Relaxed point defects in La3SiO2N3 (Fmm2)

Each is one defect in a periodic cell, named by the atoms that it adds and removes. Nearby atoms may have rearranged, and its site needn't be the most stable one. Unless it was free, the lattice is the bulk crystal's, which may come from another functional.

One interstitial N atom (La24N25O16Si8, charge +2, atomic moments summing to 0.7 μB), loosely relaxed in r2SCAN:
73
Lattice="9.7009 0 0 0 11.1244 0 4.8505 5.5622 9.5548" pbc="T T T"
O 4.923 1.719 0.389
O 9.634 3.832 0.381
O 9.83 7.269 0.359
O 4.725 9.42 0.378
N 6.19 7.288 1.634
N 8.321 1.648 1.711
N 1.347 1.737 1.694
Si 4.926 2.801 1.732
Si 9.649 2.756 1.728
N 3.532 3.824 1.668
N 6.255 3.906 1.709
La 1.726 5.565 1.701
La 7.983 5.568 1.682
N 3.462 7.207 1.689
Si 4.797 8.314 1.697
Si 9.774 8.367 1.691
N 8.384 9.397 1.668
N 1.408 9.472 1.666
La 3.139 11.122 1.709
La 6.591 11.124 1.681
N 9.615 3.889 3.025
N 9.783 7.254 3.008
N 4.815 9.423 3.02
N 4.956 12.8 3.033
La 4.84 5.546 3.302
La 9.716 11.133 3.307
La 7.278 8.352 3.74
La 2.418 2.787 3.963
La 7.268 2.78 3.978
O 2.474 5.38 4.05
La 2.42 8.346 3.97
O 7.192 5.708 4.091
O 7.377 11.001 4.085
O 2.388 11.244 4.052
La 9.689 5.546 4.735
La 4.882 11.132 4.753
O 4.566 7.172 5.134
O 4.975 3.845 5.168
O 9.985 9.457 5.158
O 9.618 12.864 5.159
N 6.183 9.145 6.282
N 8.182 7.684 6.384
N 11.012 3.862 6.476
N 8.301 3.952 6.484
La 6.531 5.543 6.479
La 12.783 5.458 6.464
N 10.942 7.11 6.461
Si 4.683 8.22 6.454
Si 9.861 8.42 6.491
N 7.5 8.893 6.548
N 3.538 9.48 6.456
La 8.046 11.227 6.493
La 11.472 11.194 6.464
N 6.241 12.756 6.492
N 3.53 12.852 6.487
Si 4.916 13.872 6.505
Si 9.644 13.957 6.5
N 4.704 7.18 7.789
N 9.995 9.46 7.832
N 9.624 12.822 7.804
N 4.962 15.013 7.805
La 9.71 5.535 8.117
La 4.856 11.111 8.082
O 7.37 5.732 8.837
La 12.134 8.345 8.796
O 7.198 10.925 8.841
La 7.267 13.922 8.812
La 12.143 13.89 8.795
O 12.024 5.44 8.873
O 12.262 11.252 8.873
La 7.334 8.348 9.12
La 9.745 11.144 9.541
La 14.548 16.682 9.553

One interstitial N atom (La24N25O16Si8, charge -2, atomic moments summing to 0.7 μB), loosely relaxed in r2SCAN:
73
Lattice="9.7009 0 0 0 11.1244 0 4.8505 5.5622 9.5548" pbc="T T T"
O 9.231 4.186 0.154
O 9.796 7.273 0.331
O 4.964 9.397 0.32
O 4.791 1.688 0.404
N 1.275 2.119 0.722
N 6.297 3.822 1.626
La 1.706 5.355 1.606
La 7.998 5.559 1.647
N 3.456 7.266 1.595
Si 4.852 8.314 1.649
Si 9.717 8.357 1.646
N 8.312 9.378 1.625
N 1.337 9.483 1.595
Si 4.896 2.798 1.719
N 6.164 7.2 1.684
La 6.578 11.11 1.676
La 3.022 11.282 1.726
N 3.591 3.914 1.778
N 8.464 1.554 1.902
Si 9.909 2.487 2.022
N 11.135 12.628 2.849
N 4.917 9.44 2.946
N 9.738 3.929 2.951
N 9.769 7.26 2.977
N 4.941 12.791 3.03
La 4.868 5.568 3.249
La 9.649 10.91 3.397
La 2.437 8.256 3.835
La 7.302 2.695 3.991
La 7.196 8.325 3.958
O 2.515 5.504 4.055
O 7.205 5.711 4.079
O 7.286 11.091 4.077
La 2.526 2.96 4.248
O 2.411 10.563 4.186
La 9.698 5.587 4.734
La 4.832 11.063 4.73
O 4.939 3.894 5.134
O 4.703 7.323 5.08
O 9.503 9.37 5.212
O 9.524 12.821 5.212
N 11.081 7.232 6.295
N 6.2 9.386 6.291
N 3.5 12.839 6.313
N 8.326 3.941 6.391
La 11.43 11.065 6.432
N 6.239 12.837 6.405
N 11.028 3.849 6.521
La 6.584 5.537 6.454
La 12.817 5.634 6.466
Si 9.744 8.288 6.496
Si 4.815 8.37 6.458
La 7.944 11.163 6.455
Si 4.876 13.895 6.451
Si 9.622 13.939 6.504
N 8.39 7.203 6.573
N 3.51 9.476 6.673
N 4.851 7.177 7.688
N 9.877 9.421 7.797
N 9.55 12.837 7.826
N 4.806 14.996 7.772
La 4.818 11.184 8.02
La 9.699 5.575 8.083
La 7.344 8.426 8.532
La 12.074 13.887 8.733
O 7.39 5.334 8.848
O 12.071 5.745 8.849
O 7.206 10.941 8.801
O 12.101 11.487 8.767
La 12.287 8.398 8.855
La 7.262 13.974 8.856
La 4.848 5.601 9.526
La 9.719 11.131 9.514

One interstitial La atom (La25N24O16Si8, charge +3), loosely relaxed in r2SCAN:
73
Lattice="9.7009 0 0 0 11.1244 0 4.8505 5.5622 9.5548" pbc="T T T"
La 4.885 5.591 0.045
La 9.702 11.121 0.043
O 0.495 7.212 0.321
O 4.353 9.491 0.325
O 5.011 1.777 0.462
O 9.571 3.81 0.467
N 6.028 7.47 1.134
N 8.553 9.247 1.148
Si 9.973 8.325 1.571
Si 4.601 8.38 1.57
La 1.767 5.496 1.741
La 8.046 5.461 1.659
La 3.107 11.208 1.741
La 6.537 11.247 1.659
N 1.315 1.751 1.809
Si 9.624 2.745 1.834
Si 4.953 2.837 1.837
N 3.559 3.831 1.81
N 3.411 7.181 1.781
N 1.467 9.518 1.789
N 8.301 1.608 1.852
N 6.274 3.976 1.859
La 7.287 8.349 2.685
N 9.77 7.285 2.926
N 4.803 9.409 2.932
N 9.538 3.938 3.09
N 5.037 12.764 3.086
La 4.848 5.648 3.384
La 9.723 11.053 3.382
La 2.429 8.346 4.017
La 2.432 2.788 4.086
La 7.28 2.789 4.072
O 2.526 5.542 4.117
O 7.199 6.115 4.104
O 7.379 10.571 4.107
O 2.353 11.192 4.116
La 9.714 5.644 4.768
La 4.869 11.066 4.766
O 5.052 3.884 5.125
O 9.523 12.817 5.119
O 4.819 7.33 5.337
O 9.773 9.37 5.329
La 7.281 8.349 5.422
N 11.006 3.821 6.355
N 8.282 3.973 6.381
N 6.292 12.729 6.381
N 3.566 12.88 6.372
Si 4.966 13.868 6.433
Si 9.607 13.958 6.428
La 12.792 5.524 6.507
N 11.144 7.187 6.498
N 3.433 9.518 6.479
La 11.485 11.179 6.502
La 6.517 5.488 6.603
La 8.063 11.219 6.608
Si 4.624 8.329 6.712
Si 9.945 8.369 6.708
N 8.508 7.402 6.97
N 6.067 9.283 6.988
N 9.537 12.848 7.751
N 5.034 14.979 7.757
N 4.441 7.171 7.935
N 10.086 9.536 7.931
La 9.672 5.552 8.112
La 4.905 11.148 8.106
La 12.146 13.915 8.575
La 7.288 13.901 8.766
O 11.931 5.37 8.898
O 7.251 5.75 8.896
La 12.136 8.359 8.874
O 7.318 10.971 8.898
O 12.338 11.291 8.897
La 7.302 8.346 9.095

One interstitial La atom (La25N24O16Si8, charge +2, atomic moments summing to 0.6 μB), loosely relaxed in r2SCAN:
73
Lattice="9.7009 0 0 0 11.1244 0 4.8505 5.5622 9.5548" pbc="T T T"
La 4.875 5.593 0.04
La 9.706 11.114 0.043
O 0.494 7.222 0.326
O 4.361 9.48 0.316
O 5.003 1.774 0.466
O 9.58 3.812 0.482
N 6.03 7.462 1.155
N 8.544 9.253 1.159
Si 9.968 8.328 1.579
Si 4.599 8.377 1.571
La 1.76 5.498 1.735
La 8.04 5.462 1.67
La 3.107 11.204 1.739
La 6.535 11.26 1.664
N 1.312 1.739 1.814
Si 9.628 2.743 1.846
Si 4.943 2.84 1.834
N 3.55 3.834 1.813
N 6.266 3.975 1.847
N 3.405 7.182 1.781
N 1.461 9.522 1.796
N 8.299 1.616 1.859
La 7.282 8.37 2.706
N 9.755 7.286 2.931
N 4.799 9.418 2.924
N 9.548 3.938 3.098
N 5.027 12.769 3.087
La 4.835 5.647 3.382
La 9.723 11.062 3.387
La 2.436 8.348 4.024
La 2.447 2.779 4.106
La 7.281 2.809 4.108
O 2.511 5.527 4.118
O 7.19 6.046 4.081
O 7.37 10.603 4.088
O 2.356 11.172 4.115
La 9.717 5.636 4.777
La 4.879 11.05 4.779
O 5.01 3.879 5.123
O 9.547 12.823 5.114
O 4.802 7.332 5.323
O 9.77 9.359 5.328
La 7.291 8.288 5.42
N 11.031 3.813 6.365
N 8.308 3.96 6.388
N 6.294 12.764 6.378
N 3.564 12.868 6.371
Si 4.953 13.874 6.438
Si 9.626 13.948 6.433
La 12.816 5.54 6.509
N 11.156 7.192 6.497
N 3.427 9.512 6.468
La 11.476 11.176 6.5
La 6.509 5.506 6.61
La 8.047 11.183 6.584
Si 4.644 8.345 6.699
Si 9.952 8.369 6.711
N 6.063 9.354 6.922
N 8.534 7.386 6.986
N 9.556 12.834 7.752
N 4.997 14.973 7.77
N 4.482 7.204 7.943
N 10.098 9.534 7.933
La 9.684 5.542 8.107
La 4.894 11.159 8.109
La 12.155 13.915 8.581
La 7.286 13.907 8.739
O 11.946 5.399 8.902
O 7.255 5.744 8.901
La 12.146 8.361 8.851
O 7.311 10.973 8.891
O 12.328 11.29 8.901
La 7.27 8.344 9.049

One interstitial Si atom (La24N24O16Si9, charge +4), loosely relaxed in r2SCAN:
73
Lattice="9.7009 0 0 0 11.1244 0 4.8505 5.5622 9.5548" pbc="T T T"
O 5.153 1.658 0.407
O 9.588 3.879 0.396
O 4.517 9.427 0.366
O 9.62 7.29 0.533
N 1.37 9.565 1.44
N 6.175 7.433 1.55
N 1.262 1.744 1.628
N 3.523 3.765 1.612
Si 4.707 8.321 1.635
N 8.26 1.63 1.684
Si 4.948 2.778 1.684
Si 9.577 2.775 1.711
N 6.235 3.937 1.69
La 1.749 5.468 1.739
La 7.898 5.651 1.746
N 3.451 7.148 1.722
La 3.096 11.228 1.653
Si 9.963 8.341 1.773
La 6.576 11.084 1.797
N 8.633 9.063 2.715
N 9.549 3.872 3.034
N 4.665 9.45 2.994
N 4.929 12.809 3.02
N 10.351 7.25 3.142
La 4.808 5.411 3.283
La 9.731 11.324 3.312
La 2.486 2.761 4.012
La 2.752 8.344 4.039
O 2.377 11.392 4.039
La 7.227 2.757 4.053
O 7.094 5.674 4.058
La 6.564 8.337 4.073
Si 9.386 8.298 4.078
O 7.26 11.126 4.137
O 2.556 5.248 4.152
La 9.76 5.347 4.821
La 4.805 11.264 4.814
O 10.346 9.363 4.991
O 4.975 3.826 5.169
O 4.655 7.255 5.222
O 9.538 12.814 5.192
N 8.602 7.684 5.468
N 10.973 3.81 6.499
N 8.275 3.926 6.495
La 12.819 5.429 6.533
La 6.587 5.575 6.466
Si 9.882 8.285 6.508
N 3.408 9.486 6.477
La 7.899 11.005 6.48
La 11.421 11.17 6.457
N 6.224 12.73 6.492
N 3.523 12.877 6.506
Si 4.94 13.886 6.527
Si 9.59 13.897 6.519
Si 4.691 8.352 6.614
N 6.137 9.273 6.586
N 11.013 7.058 6.748
N 9.639 9.429 7.701
N 9.619 12.78 7.823
N 5.087 15.049 7.782
N 4.569 7.211 7.875
La 4.793 11.14 8.115
La 9.755 5.478 8.205
O 7.457 6.104 8.667
La 11.963 13.778 8.677
La 7.253 13.806 8.752
La 12.101 8.422 8.872
O 7.13 11.125 8.891
O 12.145 11.132 8.863
La 7.079 8.424 8.978
O 12.103 16.162 9.075
La 14.524 5.571 9.511
La 9.657 11.093 9.534

O in place of one N atom (La24N23O17Si8, charge +1), relaxed in r2SCAN:
72
Lattice="9.7009 0 0 0 11.1244 0 4.8505 5.5622 9.5548" pbc="T T T"
La 4.849 5.548 0.004
O 4.974 1.69 0.398
O 9.675 3.831 0.393
O 9.741 7.284 0.395
O 4.712 9.419 0.398
O 1.255 1.718 1.595
N 8.33 1.657 1.731
Si 4.9 2.789 1.73
Si 9.644 2.769 1.72
N 3.475 3.776 1.736
N 6.216 3.917 1.669
La 1.735 5.493 1.702
La 7.962 5.609 1.697
N 3.474 7.195 1.704
N 6.198 7.294 1.709
Si 4.793 8.317 1.73
Si 9.747 8.373 1.737
N 1.41 9.475 1.709
N 8.402 9.45 1.741
La 6.585 11.063 1.696
La 3.133 11.159 1.717
N 9.757 3.836 3.044
N 9.739 7.229 3.034
N 4.734 9.46 3.026
N 5.003 12.79 3.041
La 4.849 5.557 3.301
La 9.676 11.118 3.326
La 7.245 2.805 3.981
La 2.435 8.264 3.987
La 7.293 8.375 4.024
O 2.321 11.438 4.046
O 7.203 5.44 4.085
O 2.513 5.64 4.098
O 7.358 10.909 4.103
La 2.47 2.812 4.155
La 9.702 5.55 4.782
La 4.863 11.113 4.782
O 4.779 3.844 5.179
O 4.883 7.277 5.164
O 9.83 9.419 5.157
O 9.522 12.835 5.189
N 11.067 3.838 6.359
N 8.335 7.284 6.389
N 3.464 9.455 6.398
N 6.231 12.801 6.407
La 6.586 5.551 6.474
La 12.822 5.586 6.493
N 11.058 7.216 6.542
Si 9.724 8.318 6.487
Si 4.815 8.372 6.501
La 7.97 11.137 6.482
La 11.433 11.122 6.467
Si 4.885 13.88 6.52
Si 9.678 13.932 6.511
N 8.348 3.915 6.609
N 6.186 9.433 6.554
N 3.51 12.824 6.559
N 4.746 7.245 7.811
N 9.671 9.435 7.803
N 9.767 12.808 7.823
N 4.967 15.013 7.818
La 9.693 5.569 8.092
La 4.845 11.135 8.085
La 7.269 8.336 8.655
La 12.115 13.915 8.73
La 12.096 8.399 8.799
La 7.306 13.858 8.821
O 12.046 5.339 8.858
O 7.343 5.81 8.894
O 12.205 11.048 8.86
O 7.205 11.182 8.86
La 4.846 16.659 9.539

O in place of one La atom (La23N24O17Si8, charge -1), loosely relaxed in r2SCAN:
72
Lattice="9.7009 0 0 0 11.1244 0 4.8505 5.5622 9.5548" pbc="T T T"
La 9.697 11.101 0.119
O 4.91 1.659 0.402
O 9.661 4.046 0.426
O 9.608 7.177 0.375
O 4.778 9.409 0.419
N 1.503 9.258 1.401
N 1.196 1.852 1.563
N 7.855 2.302 1.645
N 6.258 7.252 1.632
Si 9.843 8.285 1.645
N 8.366 9.267 1.627
Si 4.994 2.689 1.75
Si 9.586 2.929 1.719
N 6.705 3.363 1.699
N 3.898 3.995 1.722
La 1.863 5.478 1.726
La 8.011 5.639 1.722
Si 4.874 8.31 1.743
La 2.991 11.126 1.75
N 3.568 7.172 1.79
La 6.591 11.111 1.81
O 8.792 10.553 2.246
N 9.86 7.248 3.011
N 4.881 9.433 3.044
N 4.793 12.729 3.034
N 9.714 3.941 3.098
La 4.883 5.615 3.408
La 2.172 2.565 3.993
La 2.352 8.356 3.974
La 7.531 8.409 4.026
O 2.541 5.607 4.133
O 7.266 5.814 4.096
O 2.407 11.2 4.073
La 7.357 2.627 4.239
O 7.156 11.335 4.221
La 9.744 5.574 4.835
La 4.824 11.111 4.803
O 5.03 3.848 5.191
O 4.808 7.252 5.221
O 9.657 9.289 5.198
O 9.731 12.933 5.216
N 3.473 9.451 6.438
La 8.005 11.089 6.424
La 11.367 11.114 6.352
N 8.32 3.898 6.507
N 11.049 3.921 6.549
La 6.579 5.581 6.518
La 12.842 5.551 6.52
Si 4.835 8.375 6.506
N 6.225 9.418 6.499
N 3.468 12.846 6.477
Si 4.867 13.886 6.523
N 8.353 7.223 6.56
N 11.072 7.218 6.558
Si 9.708 8.288 6.556
N 6.211 12.796 6.574
Si 9.698 13.971 6.551
N 9.731 9.446 7.825
N 9.695 12.829 7.833
N 4.825 15.018 7.825
N 4.816 7.3 7.86
La 4.841 11.129 8.057
La 9.707 5.562 8.167
La 12.129 8.406 8.648
La 7.216 8.306 8.732
La 12.146 13.925 8.718
O 12.175 11.073 8.836
La 7.299 13.853 8.778
O 12.083 5.487 8.944
O 7.325 5.714 8.88
O 7.231 11.154 8.895
La 9.754 11.156 9.509

O in place of one La atom (La23N24O17Si8, charge -3), loosely relaxed in r2SCAN:
72
Lattice="9.7009 0 0 0 11.1244 0 4.8505 5.5622 9.5548" pbc="T T T"
La 9.668 11.133 0.207
O 4.809 1.74 0.418
O 0.263 3.979 0.374
O 9.532 7.12 0.351
O 4.862 9.417 0.451
N 1.408 9.226 1.337
N 8.302 1.981 1.38
N 8.285 9.206 1.465
N 1.427 1.739 1.562
Si 9.772 2.801 1.638
N 3.439 3.952 1.648
N 6.247 7.163 1.598
Si 9.759 8.251 1.591
La 7.937 5.482 1.685
La 1.785 5.628 1.698
La 2.997 11.078 1.745
Si 4.749 2.824 1.765
Si 4.977 8.335 1.799
La 6.629 11.274 1.77
N 6.114 3.873 1.853
N 3.586 7.327 2.011
O 8.595 10.232 2.495
N 9.757 3.868 3.019
N 9.766 7.276 3.012
N 5.304 9.483 3.046
N 4.545 12.795 3.023
La 4.87 5.583 3.369
La 2.311 2.779 3.945
La 7.516 8.493 3.903
La 7.493 2.786 4.011
La 2.28 8.404 4.034
O 2.46 5.466 4.136
O 7.279 5.565 4.11
O 2.484 10.772 4.077
O 7.167 11.646 4.203
La 9.724 5.573 4.821
La 4.864 11.159 4.779
O 4.794 3.866 5.213
O 4.89 7.262 5.212
O 9.569 9.339 5.238
O 9.858 12.949 5.202
La 11.396 11.082 6.366
La 8.004 11.185 6.411
N 8.366 3.858 6.481
La 6.578 5.578 6.514
La 12.85 5.589 6.53
N 11.044 7.27 6.472
Si 4.921 8.378 6.516
N 3.546 9.424 6.505
N 6.277 9.486 6.483
N 3.414 12.802 6.47
Si 4.774 13.902 6.539
Si 9.768 13.964 6.547
N 11.071 3.971 6.615
N 8.343 7.178 6.597
Si 9.651 8.304 6.568
N 6.134 12.847 6.616
N 4.947 7.263 7.845
N 9.809 12.813 7.828
N 4.728 15.028 7.85
N 9.661 9.448 7.854
La 4.856 11.113 8.047
La 9.695 5.568 8.164
La 12.16 8.38 8.747
La 7.23 13.925 8.714
La 7.255 8.315 8.848
La 12.083 13.916 8.76
O 7.343 5.547 8.861
O 12.036 5.642 8.905
O 12.194 10.928 8.856
O 7.263 11.375 8.877
La 9.71 11.124 9.553

O in place of one La atom (La23N24O17Si8, charge -5), loosely relaxed in r2SCAN:
72
Lattice="9.7009 0 0 0 11.1244 0 4.8505 5.5622 9.5548" pbc="T T T"
La 4.815 5.563 0.004
O 0.851 7.021 0.261
La 9.593 11.033 0.294
O 9.563 4.045 0.399
O 4.721 9.414 0.446
O 4.916 1.791 0.458
N 8.444 8.334 0.993
N 1.284 1.872 1.438
N 8.131 1.949 1.438
Si 10.049 8.12 1.439
N 1.496 9.386 1.444
Si 9.581 2.822 1.647
N 6.18 4.085 1.627
La 1.809 5.385 1.729
La 7.928 5.798 1.692
Si 4.963 2.862 1.819
N 3.461 7.148 1.777
Si 4.708 8.354 1.817
La 2.963 11.207 1.765
La 6.627 11.257 1.82
N 6.094 7.355 1.903
N 3.55 3.794 2.009
O 8.654 10.482 2.412
N 10.018 7.2 2.923
N 9.661 3.86 3.05
N 4.445 9.519 3.052
N 5.244 12.864 3.087
La 4.873 5.628 3.383
La 7.952 8.755 3.528
La 2.194 2.751 4.038
La 7.376 2.835 4.043
La 2.376 8.315 3.974
O 7.284 5.494 4.11
O 2.425 11.524 4.095
O 2.494 5.541 4.192
O 7.055 10.908 4.302
La 9.712 5.596 4.814
La 4.812 11.129 4.819
O 5.027 3.881 5.211
O 9.874 9.244 5.181
O 9.459 12.918 5.214
O 4.633 7.278 5.254
N 10.982 3.872 6.366
La 7.963 11.047 6.422
La 11.373 11.172 6.361
N 8.299 3.999 6.549
La 6.571 5.677 6.509
N 3.365 9.501 6.451
N 6.273 12.784 6.549
N 3.541 12.905 6.529
Si 4.946 13.921 6.548
Si 9.594 13.978 6.512
La 12.837 5.533 6.571
N 11.087 7.147 6.635
N 8.401 7.287 6.632
Si 9.796 8.298 6.589
Si 4.702 8.388 6.562
N 6.053 9.442 6.683
N 9.902 9.516 7.79
N 9.622 12.859 7.833
N 5.019 15.079 7.818
N 4.695 7.257 7.875
La 4.867 11.183 8.073
La 9.691 5.627 8.187
La 11.974 13.887 8.71
La 7.086 8.306 8.762
La 7.343 14.039 8.767
O 12.006 5.329 8.941
O 7.367 5.659 8.873
La 12.144 8.476 8.863
O 7.357 10.709 8.86
O 12.175 11.272 8.856

O in place of one Si atom (La24N24O17Si7, charge -2), loosely relaxed in r2SCAN:
72
Lattice="9.7009 0 0 0 11.1244 0 4.8505 5.5622 9.5548" pbc="T T T"
La 9.678 0.038 0.035
O 9.398 4.291 0.306
O 4.857 1.722 0.374
O 9.828 7.334 0.356
O 4.625 9.416 0.389
N 8.036 1.464 1.549
N 6.296 3.872 1.636
La 1.682 5.356 1.633
La 7.964 5.741 1.638
La 6.535 10.852 1.646
N 1.357 1.747 1.698
Si 4.908 2.79 1.706
N 3.406 7.171 1.653
N 6.126 7.316 1.697
Si 4.71 8.299 1.713
Si 9.783 8.358 1.725
N 1.411 9.474 1.724
La 3.118 11.21 1.728
N 3.586 3.889 1.758
N 8.409 9.378 1.779
O 10.23 2.354 2.844
N 9.801 7.173 2.989
N 4.645 9.413 3.041
N 4.962 12.791 3.011
N 9.985 3.756 3.171
La 4.849 5.545 3.288
La 9.698 11.137 3.283
La 7.47 2.604 3.531
La 2.408 8.243 3.948
O 7.246 5.666 4.048
O 2.545 5.63 4.111
La 7.304 8.326 4.11
O 7.334 10.998 4.072
O 2.325 11.321 4.113
La 2.502 2.789 4.16
La 9.728 5.526 4.755
La 4.865 11.128 4.76
O 9.741 9.394 5.11
O 4.795 3.897 5.179
O 4.847 7.248 5.185
O 9.5 12.827 5.253
N 11.049 3.824 6.436
La 6.581 5.497 6.447
N 11.015 7.193 6.399
N 8.318 7.275 6.417
N 6.212 9.413 6.411
N 3.487 9.477 6.381
La 12.808 5.626 6.496
Si 9.708 8.317 6.47
Si 4.82 8.386 6.477
La 11.42 11.037 6.473
La 7.957 11.186 6.462
N 6.228 12.837 6.53
N 3.505 12.863 6.453
Si 4.888 13.919 6.5
Si 9.628 13.948 6.534
N 8.362 3.988 6.64
N 9.647 9.466 7.748
N 4.821 7.321 7.842
N 4.912 15.06 7.802
N 9.629 12.841 7.857
La 4.822 11.162 8.036
La 9.681 5.626 8.09
La 7.231 8.352 8.636
La 12.073 13.889 8.598
O 12.016 5.339 8.806
O 7.202 11.005 8.838
O 12.111 11.376 8.809
La 7.268 13.922 8.846
O 7.302 5.772 8.889
La 12.387 8.348 9.207
La 9.687 11.104 9.525

O in place of one Si atom (La24N24O17Si7, charge -4), loosely relaxed in r2SCAN:
72
Lattice="9.7009 0 0 0 11.1244 0 4.8505 5.5622 9.5548" pbc="T T T"
La 4.902 5.524 0.009
La 0.023 11.101 0.032
O 9.556 4.046 0.084
O 4.744 1.679 0.392
O 9.556 7.245 0.436
O 5.105 9.344 0.371
N 1.607 1.457 1.435
N 8.255 1.483 1.628
N 6.202 3.814 1.641
N 3.611 7.307 1.616
La 3.13 10.897 1.647
Si 4.811 2.781 1.7
N 3.464 3.902 1.667
La 8.13 5.284 1.736
La 1.736 5.815 1.692
Si 5.007 8.274 1.735
Si 9.602 8.37 1.731
N 1.298 9.36 1.65
N 8.266 9.449 1.652
La 6.496 11.116 1.674
N 6.315 7.144 1.802
O 8.872 2.243 2.682
N 10.265 4.394 3.04
N 5.004 9.412 3.037
N 4.865 12.797 3.023
N 9.599 7.347 3.107
La 9.611 11.197 3.244
La 4.877 5.573 3.307
La 2.016 2.707 3.428
La 7.307 8.322 3.968
O 2.316 10.954 4.045
La 7.095 2.716 4.109
O 7.255 5.366 4.091
La 2.309 8.376 4.125
O 7.348 11.177 4.116
O 2.679 6.021 4.165
La 9.751 5.584 4.831
La 4.807 11.123 4.757
O 4.859 3.923 5.193
O 5.139 7.274 5.185
O 9.637 9.449 5.196
O 9.882 12.881 5.205
N 3.501 9.369 6.392
N 6.188 12.87 6.389
N 8.384 3.838 6.454
La 6.627 5.577 6.497
La 12.834 5.557 6.488
N 8.303 7.272 6.516
N 11.023 7.288 6.467
Si 4.927 8.379 6.485
N 6.199 9.532 6.473
La 7.969 11.068 6.504
La 11.419 11.154 6.454
N 3.471 12.789 6.497
Si 4.787 13.902 6.476
Si 9.774 13.949 6.535
Si 9.66 8.348 6.55
N 11.078 3.955 6.676
N 4.905 7.246 7.804
N 9.731 9.503 7.813
N 9.695 12.799 7.82
N 4.749 14.985 7.814
La 4.827 11.196 8.043
La 9.721 5.639 8.08
La 7.364 13.891 8.648
O 7.41 5.216 8.802
La 12.328 8.342 8.821
O 7.194 11.241 8.836
O 12.151 11.231 8.841
La 12.139 13.83 8.843
O 12.077 5.802 8.854
La 6.969 8.419 9.146

O in place of one Si atom (La24N24O17Si7, charge -1, atomic moments summing to 0.7 μB), loosely relaxed in r2SCAN:
72
Lattice="9.7009 0 0 0 11.1244 0 4.8505 5.5622 9.5548" pbc="T T T"
La 9.7 11.058 0.004
O 9.403 4.282 0.28
O 4.941 1.653 0.433
O 9.87 7.312 0.367
O 4.658 9.399 0.379
N 1.183 1.913 1.492
La 1.696 5.38 1.616
La 7.968 5.718 1.647
N 3.427 7.157 1.63
Si 4.897 2.761 1.723
N 3.511 3.782 1.713
N 6.246 3.881 1.653
Si 4.717 8.297 1.724
Si 9.782 8.36 1.714
N 8.42 9.395 1.673
N 1.418 9.485 1.74
La 6.541 10.884 1.682
La 3.127 11.177 1.744
N 8.069 1.48 1.76
N 6.137 7.314 1.789
O 10.433 2.407 2.718
N 9.741 7.192 3
N 4.588 9.437 3.022
N 10.039 3.75 3.105
N 4.969 12.81 3.071
La 4.851 5.57 3.279
La 9.632 11.226 3.265
La 7.275 2.717 3.759
O 7.257 5.402 4.037
La 2.373 8.257 3.961
O 2.554 5.647 4.101
La 7.324 8.336 4.086
O 7.323 10.808 4.101
O 2.293 11.455 4.064
La 2.576 2.825 4.313
La 9.721 5.504 4.743
La 4.861 11.1 4.773
O 9.788 9.424 5.107
O 4.8 3.904 5.18
O 4.922 7.245 5.176
O 9.443 12.878 5.196
N 8.293 7.28 6.322
N 3.456 9.449 6.282
N 11.059 3.825 6.435
La 6.59 5.512 6.45
N 10.982 7.172 6.36
Si 9.689 8.312 6.437
N 6.255 12.846 6.407
La 12.807 5.679 6.508
Si 4.806 8.383 6.476
N 6.168 9.442 6.509
La 11.424 11.021 6.463
La 7.964 11.156 6.455
N 3.518 12.87 6.473
Si 4.911 13.913 6.493
Si 9.63 13.947 6.525
N 8.369 3.987 6.675
N 9.601 9.43 7.744
N 4.789 7.298 7.827
N 9.654 12.809 7.819
N 4.951 15.033 7.805
La 4.819 11.185 8.04
La 9.693 5.656 8.101
La 7.165 8.365 8.637
La 12.055 13.886 8.605
O 12.045 5.44 8.827
O 7.206 11.099 8.819
O 12.106 11.405 8.816
La 7.33 13.828 8.846
O 7.314 5.846 8.926
La 12.459 8.256 9.345
La 9.692 11.062 9.51

O in place of one Si atom (La24N24O17Si7, charge -3, atomic moments summing to 0.8 μB), loosely relaxed in r2SCAN:
72
Lattice="9.7009 0 0 0 11.1244 0 4.8505 5.5622 9.5548" pbc="T T T"
La 0.023 11.042 0.004
O 9.695 4.105 0.153
O 4.692 1.648 0.402
O 9.584 7.272 0.421
O 5.139 9.38 0.385
N 8.402 1.571 1.361
N 6.19 3.792 1.507
N 1.542 1.449 1.636
N 3.587 7.33 1.632
Si 4.819 2.771 1.691
N 3.465 3.888 1.709
La 8.12 5.181 1.736
La 1.712 5.739 1.706
Si 5.005 8.281 1.73
Si 9.615 8.367 1.739
N 1.288 9.39 1.694
N 8.268 9.459 1.679
La 3.136 10.919 1.677
La 6.519 11.156 1.701
N 6.305 7.135 1.774
O 8.465 2.294 2.485
N 5.041 9.432 3.023
N 4.867 12.802 3.026
N 10.242 4.237 3.09
N 9.63 7.298 3.083
La 9.677 11.296 3.222
La 4.894 5.584 3.293
La 2.235 2.772 3.648
La 7.333 8.31 3.941
O 7.239 5.339 4.103
O 2.664 5.938 4.139
La 2.305 8.365 4.08
O 2.334 10.951 4.07
O 7.381 11.253 4.097
La 7.155 2.797 4.386
La 9.751 5.569 4.819
La 4.83 11.12 4.754
O 4.88 3.901 5.188
O 5.092 7.271 5.176
O 9.661 9.441 5.156
O 9.815 12.891 5.181
N 8.322 7.274 6.444
N 3.498 9.376 6.416
N 6.195 9.537 6.412
La 11.423 11.155 6.44
N 3.466 12.794 6.437
N 6.192 12.884 6.449
N 8.362 3.835 6.473
La 12.832 5.554 6.486
La 6.622 5.657 6.516
N 11.039 7.272 6.466
Si 9.681 8.342 6.51
Si 4.922 8.384 6.479
La 7.981 11.005 6.512
Si 4.774 13.902 6.489
Si 9.768 13.951 6.532
N 11.073 3.95 6.611
N 4.91 7.259 7.806
N 9.79 9.494 7.776
N 9.716 12.812 7.82
N 4.704 14.993 7.811
La 4.838 11.201 8.042
La 9.716 5.634 8.087
La 12.235 8.35 8.683
La 7.368 13.855 8.673
O 7.377 5.275 8.831
O 12.18 11.212 8.833
O 7.224 11.264 8.836
O 12.047 5.767 8.865
La 12.123 13.809 8.864
La 6.86 8.374 9.311
La 9.737 11.07 9.553
